Relaxed structures from a DFT study of interstitial H near the interface of amorphous Al2O3 on amorphous InGaZn4O7

They can include metastable forms and reference structures, such as a clean host or a free molecule. Learned potentials proposed many of the starting structures, and made any amorphous part.

A periodic cell (Al52Ga11HIn11O155Zn44, charge -1), relaxed in r2SCAN:
274
Lattice="11 0 0 0 11 0 0 0 25.5228" pbc="T T T"
O 2.2 0.341 0.016
Al 3.644 1.366 0.066
Zn 3.593 4.418 0.066
Zn 0.574 1.344 0.23
O 5.545 3.923 0.191
O 8.587 7.783 0.175
Al 10.706 4.605 0.345
Zn 2.28 6.975 0.356
Zn 5.104 8.654 0.373
Ga 6.671 0.525 0.519
Zn 10.541 7.945 0.458
O 7.033 9.757 0.577
In 7.582 5.841 0.674
O 3.222 8.856 0.788
O 6.017 7.221 1.431
Zn 8.639 2.324 1.454
O 3.003 5.627 1.457
O 3.975 1.887 1.723
O 10.442 1.573 1.852
O 6.89 1.38 2.134
O 7.777 3.999 2.084
O 10.871 4.496 2.136
O 0.869 7.634 2.107
In 7.76 8.477 2.12
In 5.718 3.215 2.296
Zn 4.475 6.544 2.402
Zn 1.358 5.736 2.592
O 8.685 6.615 2.567
Zn 2.372 8.918 2.631
Zn 10.746 10.913 2.833
O 9.548 9.388 2.96
O 1.688 10.695 3.033
Ga 3.057 0.968 3.068
Zn 0.344 2.808 3.175
O 4.873 4.898 3.341
Zn 10.488 7.708 3.561
O 3.795 7.927 3.638
In 8.946 4.844 3.663
O 6.951 9.597 3.654
O 4.411 0.002 3.837
O 2.17 2.455 3.808
Zn 6.314 0.641 3.867
O 5.514 2.534 4.392
O 1.951 5.483 4.458
Zn 5.274 8.961 4.465
Ga 8.643 10.031 4.608
O 10.205 3.383 4.712
In 3.423 3.864 4.688
O 10.279 0.18 4.811
Zn 5.735 5.766 4.859
O 0.911 8.377 4.88
O 9.958 6.306 5.047
Zn 2.601 7.324 5.096
O 7.563 5.037 5.298
Zn 0.982 10.313 5.306
O 7.668 0.446 5.374
O 6.342 7.401 5.594
Zn 4.299 0.531 5.716
In 0.382 4.837 5.769
O 8.921 8.638 5.776
Zn 9.438 1.587 5.939
Ga 8.115 6.878 5.946
O 4.649 4.672 6.115
O 2.447 0.259 6.186
In 6.457 3.249 6.199
O 5.069 9.771 6.22
In 10.725 7.943 6.645
O 1.849 3.597 6.663
O 3.266 7.742 6.852
Zn 6.651 10.806 6.936
O 5.403 1.47 7.043
Zn 1.539 1.666 7.043
O 8.211 2.486 7.157
Zn 5.375 8.181 7.29
O 0.757 9.545 7.416
Zn 2.828 9.611 7.418
O 0.576 6.169 7.45
O 10.717 1.506 7.6
O 8.762 6.929 7.754
Zn 4.687 5.13 8.003
O 6.252 4.046 8.222
Zn 2.353 6.796 8.237
O 6.76 9.593 8.434
Ga 1.987 3.848 8.536
Zn 4.246 1.189 8.584
Zn 9.725 2.889 8.572
O 5.605 6.765 8.562
Zn 0.05 10.857 8.646
Zn 7.01 2.367 8.806
O 2.566 2.12 8.877
Zn 7.298 5.624 8.909
O 3.85 10.305 8.927
Zn 10.238 5.732 8.981
O 3.119 5.145 9.135
In 8.348 8.512 9.253
O 0.398 4.022 9.411
O 8.79 4.474 9.368
O 9.529 10.161 9.686
O 2.284 7.768 9.836
O 5.705 1.385 9.928
O 8.561 2.051 10.093
Zn 5.693 10.225 10.09
O 10.385 7.167 10.275
O 1.149 10.964 10.259
Zn 5.517 7.279 10.427
O 7.522 7.051 10.474
In 2.831 9.608 10.697
Ga 8.55 0.37 10.812
In 2.126 1.697 10.976
Ga 1.036 7.288 11.074
Ga 8.406 3.667 11.156
O 6.582 3.923 11.32
Zn 3.439 5.131 11.271
O 4.751 8.848 11.251
O 7.23 10.251 11.304
Ga 5.384 2.493 11.363
Zn 0.403 4.393 11.403
O 3.68 3.202 11.459
Zn 10.788 10.017 11.474
O 3.453 0.306 11.804
Zn 8.97 6.935 11.819
O 9.594 4.913 11.871
O 1.675 5.789 12.026
O 4.918 6.168 11.965
O 0.686 2.635 12.11
O 1.2 8.827 12.075
O 9.715 0.428 12.214
O 9.458 8.65 12.681
Zn 6.452 5.321 12.768
O 5.603 1.583 13.025
O 8.37 2.619 12.96
Zn 4.754 7.888 13.019
Zn 7.847 9.648 13.062
Ga 10.157 1.984 13.172
Al 4.128 0.509 13.392
O 8.005 6.213 13.616
Zn 0.066 8.581 13.761
Zn 9.653 5.202 13.855
O 3.003 7.53 13.89
Ga 6.954 2.401 14.125
Zn 4.249 3.296 14.069
Al 1.968 6.083 14.07
O 6.403 8.351 14.12
Zn 1.57 2.657 14.168
O 2.671 4.437 14.205
O 0.178 6.633 14.207
O 0.286 1.124 14.318
O 3.227 1.649 14.287
O 10.557 3.604 14.302
O 6.086 4.112 14.286
O 4.293 9.956 14.309
O 7.338 10.703 14.618
O 1.29 9.605 14.947
Al 7.586 7.289 14.992
Al 2.916 8.908 14.978
Al 5.901 9.792 15.277
Al 0.374 10.998 15.598
O 6.723 1.805 15.85
Al 8.299 0.454 15.915
O 9.121 7.669 15.858
O 9.728 10.338 15.903
Al 5.812 4.743 16.042
O 4.292 5.715 16.001
O 1.739 5.991 15.993
Al 0.033 6.583 16.048
O 9.125 2.068 16.122
Al 10.488 3.343 16.051
O 1.437 3.201 16.22
O 4.486 3.293 16.155
Al 2.866 4.438 16.157
O 6.814 6.312 16.226
O 9.932 5.179 16.398
O 3.203 8.354 16.616
O 5.191 10.936 16.615
O 6.59 8.876 16.691
Al 4.949 1.73 16.897
Al 9.71 8.923 16.94
O 7.327 4.076 17.003
O 0.763 0.668 17.109
O 0.281 8.082 17.11
Al 7.715 2.364 17.433
Al 3.505 6.497 17.415
Al 8.472 5.317 17.476
Al 1.665 2.045 17.564
H 10.578 3.194 17.611
O 7.734 0.188 17.675
O 3.344 1.504 17.844
Al 6.442 7.442 17.782
Al 1.885 8.602 17.806
O 3.028 4.745 17.945
Al 6.144 10.226 17.963
O 6.069 2.272 18.267
O 5.031 6.56 18.434
O 7.79 6.577 18.539
O 9.458 9.489 18.629
O 2.431 7.2 18.658
O 2.172 10.04 18.762
O 8.954 2.005 18.863
O 1.245 2.888 19.081
O 9.216 4.616 19.057
O 6.041 8.801 19.063
Al 9.002 0.243 19.159
Al 3.352 0.317 19.15
Al 10.303 3.177 19.186
O 5.095 0.053 19.345
Al 2.526 4.188 19.514
Al 5.711 3.124 19.719
Al 9.988 8.559 20.028
O 3.95 3.14 20.146
O 6.461 4.707 20.055
O 1.131 5.311 20.098
Al 8.213 5.644 20.114
Al 5.203 5.955 20.084
O 0.718 8.438 20.152
O 10.695 0.306 20.253
Al 2.024 6.981 20.348
O 9.32 7.048 20.437
Al 1.196 10.172 20.374
O 7.809 10.949 20.513
Al 5.069 8.684 20.553
O 2.507 0.386 20.745
O 3.584 5.606 20.662
Al 6.118 0.371 20.811
O 10.531 3.079 21.002
O 3.335 8.374 20.984
O 5.926 2.087 21.147
O 5.866 7.185 21.194
Al 0.594 4.403 21.474
O 9.505 9.232 21.618
Al 10.786 1.453 21.68
O 5.388 9.995 21.675
Al 4.302 2.643 21.86
O 8.41 5.568 22.002
O 2.197 3.806 22.089
O 1.851 6.669 22.158
Al 9.042 7.333 22.166
Al 8.427 10.552 22.201
O 0.959 10.105 22.345
Al 2.388 0.322 22.538
O 9.277 1.171 22.545
Al 3.307 5.359 22.529
O 3.991 1.156 22.768
O 4.735 4.098 22.838
Al 3 8.098 22.753
O 1.122 1.634 22.925
O 6.88 0.359 23.025
O 10.801 4.863 23.002
O 7.657 7.943 23.018
Al 5.995 7.243 23.081
O 4.231 6.854 23.18
Al 8.965 4.623 23.346
O 10.454 7.535 23.255
O 7.575 3.406 23.413
Al 10.632 9.348 23.364
Al 5.112 10.598 23.384
O 3.281 9.87 23.489
Al 7.94 1.691 23.576
Al 0.828 6.399 23.67
Al 1.684 3.276 23.797
O 8.984 9.979 23.879
Al 6.061 4.238 24.017
O 2.309 5.126 24.127
O 5.78 8.893 24.1
O 6.561 5.9 24.212
O 1.955 7.899 24.233
Al 7.729 8.916 24.548
O 3.061 2.757 24.778
Al 2.14 9.599 25.016
O 5.074 0.44 25.094
O 0.422 3.174 25.117
O 9.091 4.758 25.136
O 0.314 9.575 25.085
O 8.051 1.508 25.303
O 0.355 6.184 25.438

A periodic cell (Al52Ga11HIn11O155Zn44, charge -1), relaxed in r2SCAN:
274
Lattice="11 0 0 0 11 0 0 0 25.5228" pbc="T T T"
Al 3.605 1.34 0.045
Zn 3.561 4.39 0.039
Zn 0.544 1.323 0.191
O 5.511 3.883 0.175
O 8.551 7.741 0.168
Al 10.669 4.577 0.357
Zn 2.247 6.939 0.351
Zn 10.507 7.896 0.443
Zn 5.074 8.62 0.37
Ga 6.637 0.487 0.512
O 7 9.719 0.573
In 7.545 5.806 0.661
O 3.191 8.818 0.784
Zn 8.613 2.286 1.432
O 2.982 5.591 1.444
O 5.994 7.19 1.431
O 3.947 1.85 1.708
O 10.422 1.542 1.835
O 6.867 1.347 2.124
O 7.757 3.966 2.068
O 10.844 4.465 2.148
O 0.855 7.59 2.104
In 7.742 8.442 2.112
In 5.695 3.179 2.272
Zn 4.45 6.507 2.389
Zn 1.347 5.696 2.589
O 8.67 6.585 2.567
Zn 2.354 8.876 2.624
Zn 10.729 10.878 2.798
O 9.538 9.354 2.944
O 1.673 10.657 3.038
Ga 3.045 0.932 3.058
Zn 0.33 2.761 3.165
O 4.859 4.861 3.322
Zn 10.473 7.673 3.546
In 8.944 4.802 3.64
O 3.785 7.895 3.629
O 6.946 9.575 3.642
O 2.156 2.414 3.807
O 4.397 10.968 3.833
Zn 6.3 0.613 3.859
O 5.497 2.505 4.377
Zn 5.272 8.926 4.441
O 1.952 5.445 4.451
Ga 8.641 10.007 4.59
O 10.201 3.343 4.709
In 3.425 3.82 4.675
O 10.281 0.149 4.79
Zn 5.739 5.723 4.831
O 0.909 8.348 4.871
O 9.957 6.273 5.035
Zn 2.598 7.289 5.086
Zn 0.997 10.289 5.249
O 7.565 4.995 5.277
O 7.671 0.429 5.352
O 6.346 7.361 5.559
Zn 4.291 0.478 5.718
In 0.383 4.797 5.754
O 8.921 8.614 5.761
Zn 9.447 1.557 5.919
Ga 8.122 6.846 5.905
O 4.652 4.637 6.098
O 2.439 0.204 6.188
In 6.46 3.211 6.18
O 5.106 9.74 6.199
In 10.73 7.913 6.626
O 1.85 3.553 6.653
O 3.261 7.724 6.84
Zn 6.665 10.792 6.922
O 5.398 1.442 7.027
Zn 1.544 1.623 7.036
O 8.217 2.45 7.142
Zn 5.353 8.148 7.251
O 0.594 6.133 7.43
Zn 2.789 9.575 7.448
O 0.745 9.494 7.455
O 10.727 1.464 7.594
O 8.772 6.897 7.717
Zn 4.707 5.102 7.977
O 6.279 4.029 8.201
Zn 2.36 6.769 8.231
O 6.777 9.611 8.443
Zn 9.74 2.852 8.547
Ga 2.007 3.808 8.518
O 5.613 6.746 8.521
Zn 4.26 1.156 8.578
Zn 0.065 10.831 8.675
Zn 7.033 2.345 8.796
Zn 7.329 5.612 8.848
O 2.583 2.088 8.879
O 3.852 10.277 8.922
Zn 10.288 5.693 8.961
O 3.14 5.106 9.113
In 8.378 8.504 9.163
O 8.823 4.459 9.332
O 0.433 3.979 9.422
O 9.531 10.137 9.699
O 2.366 7.716 9.846
O 5.719 1.388 9.915
O 8.602 2.034 10.069
Zn 5.721 10.229 10.092
O 10.458 7.13 10.236
O 1.175 10.959 10.284
O 7.543 7.052 10.393
Zn 5.537 7.267 10.38
In 2.852 9.588 10.711
Ga 8.603 0.366 10.835
In 2.169 1.684 10.987
Ga 8.458 3.664 11.112
Ga 1.088 7.275 11.076
Zn 3.493 5.102 11.201
O 4.793 8.83 11.23
O 6.628 3.897 11.31
Ga 5.434 2.466 11.373
Zn 0.454 4.38 11.39
O 7.186 10.404 11.375
O 3.732 3.181 11.465
Zn 10.82 9.955 11.517
Zn 8.994 6.921 11.707
O 3.551 0.314 11.778
O 9.648 4.921 11.833
O 4.958 6.133 11.928
O 1.743 5.761 12.028
O 1.241 8.795 12.074
O 9.807 0.431 12.207
O 0.76 2.648 12.181
O 9.401 8.669 12.526
Zn 6.482 5.281 12.741
O 8.456 2.623 12.863
Zn 4.773 7.851 12.972
Zn 7.772 9.619 13.039
O 5.655 1.649 13.126
Ga 10.197 1.994 13.162
Al 4.15 0.534 13.394
O 8.019 6.219 13.533
Zn 9.718 5.305 13.799
O 3.066 7.537 13.864
Zn 10.744 8.522 13.916
Al 2.077 6.075 13.975
Ga 7.143 2.421 14.127
Zn 4.351 3.254 14.054
O 6.352 8.336 14.093
O 3.2 1.666 14.233
Zn 1.582 2.666 14.174
O 2.784 4.441 14.22
O 0.314 6.599 14.247
O 6.243 4.091 14.339
O 4.24 9.995 14.312
O 10.506 3.691 14.36
O 0.179 1.24 14.47
O 7.228 10.652 14.634
O 1.195 9.617 14.78
Al 7.644 7.348 14.867
Al 2.83 8.946 14.895
Al 5.79 9.771 15.264
O 9.188 8.041 15.359
Al 0.344 10.96 15.59
O 7.81 1.907 15.785
Al 8.149 0.19 16.026
Al 6.021 4.832 16.049
O 4.47 5.707 16.034
O 1.982 6.037 16.021
O 4.591 3.229 16.11
Al 10.743 3.746 16.083
Al 3.054 4.419 16.134
Al 0.33 6.652 16.088
O 9.713 10.414 16.078
O 1.508 3.281 16.231
O 7.034 6.452 16.257
O 5.311 0.174 16.548
O 10.156 5.402 16.508
O 3.198 8.478 16.552
O 6.364 8.918 16.723
O 1.001 0.52 17.038
O 7.474 4.231 16.983
O 0.389 8.21 16.968
Al 9.678 8.79 16.969
Al 4.84 1.8 17.101
O 9.887 2.832 17.246
Al 3.472 6.508 17.364
Al 1.621 2.02 17.511
Al 7.983 2.609 17.535
Al 8.548 5.615 17.539
H 9.208 7.313 17.648
O 7.697 0.054 17.759
Al 1.932 8.702 17.786
O 3.29 1.57 17.944
O 3.112 4.713 17.925
Al 6.372 7.505 17.855
Al 6.062 10.28 17.982
O 6.159 2.388 18.189
O 4.928 6.648 18.445
O 2.366 7.217 18.586
O 9.523 9.514 18.666
O 7.464 6.465 18.761
O 1.097 2.956 18.916
O 2.219 10.041 18.862
O 8.777 1.949 19.112
Al 10.199 3.124 19.088
O 9.193 4.644 19.06
O 5.97 8.873 19.107
Al 8.936 0.172 19.225
O 5.071 0.175 19.32
Al 3.306 0.378 19.258
Al 2.521 4.188 19.476
Al 5.703 3.061 19.737
Al 5.213 5.931 20.043
Al 9.968 8.5 20.02
O 3.905 3.064 20.125
O 1.139 5.299 20.059
O 6.397 4.618 20.155
Al 8.138 5.573 20.176
O 0.699 8.408 20.167
O 10.682 0.287 20.291
Al 2 6.978 20.307
O 9.272 7.003 20.442
Al 1.16 10.146 20.427
O 3.58 5.566 20.624
Al 5.012 8.634 20.576
O 7.755 10.83 20.564
Al 6.091 0.327 20.844
O 2.438 0.424 20.811
O 10.519 3.063 20.942
O 3.283 8.333 20.978
O 5.875 2.036 21.173
O 5.824 7.157 21.201
Al 0.57 4.383 21.422
O 9.51 9.184 21.637
Al 10.727 1.462 21.67
O 5.276 9.986 21.663
Al 4.235 2.612 21.865
O 8.375 5.535 22.037
O 2.172 3.763 22.059
O 1.819 6.625 22.134
Al 9.012 7.301 22.167
Al 8.408 10.491 22.222
O 0.951 10.05 22.381
O 9.224 1.142 22.537
Al 3.278 5.331 22.494
Al 2.329 0.311 22.596
Al 2.951 8.061 22.747
O 3.935 1.142 22.815
O 4.69 4.064 22.837
O 6.832 0.303 23.028
O 1.046 1.617 22.951
O 10.788 4.801 22.98
O 7.62 7.923 23.008
Al 5.956 7.212 23.077
O 4.19 6.824 23.171
Al 8.954 4.571 23.35
O 10.419 7.479 23.27
O 7.542 3.373 23.411
Al 10.605 9.294 23.367
Al 5.058 10.56 23.392
O 3.25 9.83 23.502
Al 7.884 1.652 23.562
Al 0.804 6.35 23.658
Al 1.624 3.269 23.781
O 8.961 9.939 23.894
Al 6.027 4.21 24
O 2.271 5.093 24.1
O 5.743 8.858 24.095
O 6.514 5.874 24.214
O 1.916 7.855 24.226
Al 7.692 8.881 24.546
O 2.991 2.734 24.784
Al 2.106 9.555 25.013
O 5.035 0.399 25.101
O 0.375 3.156 25.119
O 9.062 4.728 25.135
O 0.282 9.525 25.096
O 8.011 1.47 25.29
O 0.33 6.141 25.436
O 2.163 0.306 25.513

A periodic cell (Al52Ga11HIn11O155Zn44, charge -1), relaxed in r2SCAN:
274
Lattice="11 0 0 0 11 0 0 0 25.5228" pbc="T T T"
Al 3.611 1.337 0.001
Zn 3.512 4.344 0.051
Zn 0.552 1.324 0.236
O 5.469 3.854 0.158
O 8.56 7.728 0.163
Al 10.675 4.543 0.334
Zn 5.078 8.613 0.412
Ga 6.627 0.473 0.526
Zn 2.199 7 0.458
Zn 10.498 7.862 0.488
O 7.005 9.705 0.583
In 7.558 5.784 0.705
O 3.194 8.856 0.793
Zn 8.599 2.28 1.446
O 2.977 5.57 1.417
O 5.995 7.178 1.425
O 3.911 1.858 1.656
O 10.403 1.519 1.813
O 6.846 1.348 2.12
O 7.715 3.952 2.055
O 10.851 4.428 2.113
O 0.88 7.567 2.077
In 7.743 8.423 2.146
In 5.66 3.168 2.296
Zn 4.453 6.477 2.392
O 8.663 6.546 2.525
Zn 1.348 5.632 2.605
Zn 2.364 8.888 2.674
Zn 10.72 10.872 2.819
Ga 3.047 0.941 3.045
O 9.548 9.318 2.978
O 1.674 10.675 2.97
Zn 0.321 2.742 3.174
O 4.856 4.847 3.342
Zn 10.522 7.663 3.547
In 8.924 4.782 3.638
O 3.805 7.886 3.613
O 6.968 9.566 3.678
Zn 6.346 0.583 3.847
O 2.154 2.416 3.79
O 4.42 10.949 3.767
O 5.438 2.453 4.426
Zn 5.237 8.982 4.444
O 1.933 5.455 4.465
Ga 8.674 9.998 4.641
O 10.173 3.328 4.698
In 3.401 3.828 4.723
O 10.307 0.146 4.801
Zn 5.741 5.769 4.832
O 0.979 8.399 4.815
O 9.936 6.334 5.014
Zn 2.628 7.263 5.083
O 7.557 5.006 5.271
Zn 1.062 10.349 5.253
O 7.691 0.439 5.359
Zn 4.379 0.658 5.626
O 6.381 7.404 5.563
In 0.345 4.809 5.778
Zn 9.454 1.609 5.883
Ga 8.159 6.858 5.912
O 8.938 8.668 5.902
O 2.529 0.319 6.125
O 4.68 4.675 6.104
In 6.475 3.263 6.185
O 5.032 9.805 6.216
In 10.827 8.002 6.585
O 1.903 3.591 6.651
O 3.329 7.729 6.816
Zn 6.659 10.806 6.911
Zn 1.537 1.676 6.96
O 5.465 1.479 7.077
O 8.231 2.485 7.15
Zn 5.411 8.15 7.22
Zn 2.997 9.66 7.303
O 0.609 6.213 7.433
O 0.889 9.574 7.397
O 10.749 1.5 7.587
O 8.696 6.808 7.746
Zn 4.703 5.139 7.97
O 6.258 4.037 8.249
Zn 2.386 6.831 8.202
O 6.782 9.608 8.423
Zn 9.723 2.895 8.511
Ga 2.002 3.85 8.508
Zn 4.256 1.219 8.559
O 5.599 6.774 8.556
Zn 0.098 10.85 8.606
Zn 7.013 2.325 8.763
Zn 7.31 5.624 8.838
Zn 10.244 5.734 8.873
O 3.9 10.334 8.932
O 2.62 2.167 8.964
O 3.138 5.143 9.14
In 8.393 8.486 9.095
O 0.419 4.026 9.401
O 8.812 4.482 9.375
O 9.561 10.133 9.688
O 2.39 7.762 9.841
O 5.706 1.402 9.947
Zn 5.727 10.236 10.047
O 8.589 2.046 10.084
O 10.419 7.155 10.213
O 1.18 10.984 10.263
O 7.537 7.11 10.438
Zn 5.551 7.319 10.398
In 2.867 9.648 10.662
Ga 8.581 0.36 10.788
In 2.145 1.727 10.989
Ga 1.065 7.297 10.977
Ga 8.448 3.696 11.095
Zn 3.525 5.143 11.113
Zn 0.397 4.412 11.327
O 4.769 8.87 11.26
O 7.19 10.372 11.35
Ga 5.459 2.469 11.392
O 6.633 3.908 11.388
Zn 10.813 9.995 11.384
O 3.781 3.249 11.677
Zn 8.992 6.953 11.709
O 3.448 0.344 11.862
O 9.62 4.967 11.868
O 1.713 5.801 11.99
O 4.939 6.157 11.963
O 1.182 8.793 12.048
O 9.766 0.395 12.202
O 0.722 2.69 12.178
O 9.387 8.604 12.704
Zn 6.48 5.32 12.768
O 8.473 2.678 12.928
Zn 4.739 7.873 12.96
Zn 7.749 9.59 13.01
O 5.662 1.596 13.129
Ga 10.179 1.961 13.105
Al 4.113 0.594 13.443
O 7.985 6.209 13.661
Zn 0.013 8.577 13.693
Zn 4.229 3.396 13.813
Zn 9.641 5.266 13.812
Al 2.003 6.11 13.802
O 3.025 7.546 13.909
Ga 7.087 2.434 14.11
O 6.307 8.33 14.111
Zn 1.542 2.721 14.165
O 3.218 1.773 14.308
O 6.103 4.065 14.337
O 2.662 4.522 14.274
O 0.323 6.669 14.313
O 0.188 1.279 14.434
O 10.579 3.776 14.419
O 4.2 10.034 14.355
O 7.211 10.619 14.62
O 1.224 9.649 14.831
Al 2.841 8.963 14.928
Al 7.529 7.318 14.976
Al 5.768 9.775 15.246
Al 0.364 0.023 15.563
O 7.784 1.89 15.768
O 8.948 7.869 15.882
Al 8.123 0.182 15.977
O 9.72 10.446 15.974
Al 10.753 3.786 16.133
Al 2.971 4.449 16.141
Al 5.862 4.765 16.062
O 4.32 5.705 16.072
Al 0.279 6.69 16.121
O 6.778 6.374 16.244
O 1.49 3.286 16.32
O 4.535 3.316 16.253
O 1.885 6.018 16.295
O 5.305 0.189 16.562
O 10.114 5.446 16.615
O 3.143 8.469 16.599
O 6.243 8.89 16.706
O 7.394 4.164 16.957
Al 9.707 8.976 16.967
O 0.932 0.552 17.06
Al 4.812 1.806 17.108
O 0.314 8.212 17.075
O 9.845 2.868 17.255
Al 3.477 6.7 17.287
Al 7.952 2.546 17.506
Al 8.524 5.396 17.529
Al 1.612 2.014 17.591
O 7.72 10.964 17.717
Al 6.385 7.455 17.796
Al 1.871 8.702 17.876
O 3.285 1.556 17.99
Al 6.046 10.245 17.979
O 2.869 4.635 18.118
H 1.994 5.063 18.088
O 6.172 2.327 18.191
O 4.961 6.559 18.418
O 7.746 6.605 18.582
O 2.425 7.231 18.631
O 9.487 9.431 18.675
O 2.215 10.075 18.864
O 1.05 2.876 19.028
O 8.748 1.885 19.079
Al 10.155 3.059 19.118
O 9.137 4.574 19.082
O 5.973 8.813 19.086
Al 8.923 0.125 19.233
Al 3.342 0.362 19.298
O 5.101 0.135 19.361
Al 5.801 3.047 19.73
Al 2.511 4.056 19.865
O 6.437 4.671 20.029
O 1.08 5.339 20.037
Al 5.172 5.908 20.051
O 0.731 8.436 20.124
Al 10 8.494 20.064
O 4.011 3.006 20.183
Al 8.161 5.626 20.151
O 10.669 0.277 20.27
Al 1.999 6.982 20.332
O 9.362 6.967 20.462
Al 1.168 10.172 20.454
O 3.57 5.514 20.643
Al 5.04 8.604 20.574
O 7.776 10.763 20.562
O 2.46 0.408 20.832
Al 6.137 0.285 20.9
O 10.418 3.073 20.962
O 3.314 8.298 20.975
O 6.033 2.031 21.161
O 5.853 7.112 21.172
Al 0.416 4.458 21.394
O 9.529 9.167 21.641
Al 10.718 1.467 21.662
O 5.314 9.925 21.674
Al 4.436 2.541 21.897
O 2.079 3.814 21.862
O 8.339 5.544 22.01
O 1.821 6.643 22.129
Al 9.032 7.29 22.19
Al 8.425 10.461 22.241
O 0.944 10.063 22.385
O 9.231 1.115 22.535
Al 3.274 5.315 22.499
Al 2.353 0.304 22.623
O 4.016 1.085 22.769
O 4.705 4.045 22.809
Al 2.979 8.038 22.761
O 1.079 1.64 22.868
O 6.843 0.282 22.985
O 10.723 4.843 22.967
O 7.627 7.935 22.991
O 4.215 6.784 23.144
Al 5.981 7.185 23.086
O 10.44 7.482 23.27
O 7.518 3.356 23.394
Al 8.893 4.589 23.358
Al 10.624 9.287 23.411
Al 5.078 10.495 23.407
O 3.265 9.797 23.475
Al 7.888 1.639 23.562
Al 1.621 3.243 23.713
Al 0.819 6.343 23.674
O 8.971 9.923 23.903
Al 6.016 4.199 24.029
O 2.243 5.022 24.01
O 5.748 8.82 24.11
O 6.555 5.849 24.194
O 1.958 7.816 24.243
Al 7.702 8.863 24.57
O 3.029 2.713 24.666
Al 2.118 9.54 25.013
O 5.04 0.372 25.08
O 0.394 3.136 25.063
O 9.056 4.704 25.129
O 0.302 9.484 25.107
O 7.991 1.454 25.281
O 2.157 0.324 25.36
O 0.34 6.112 25.42
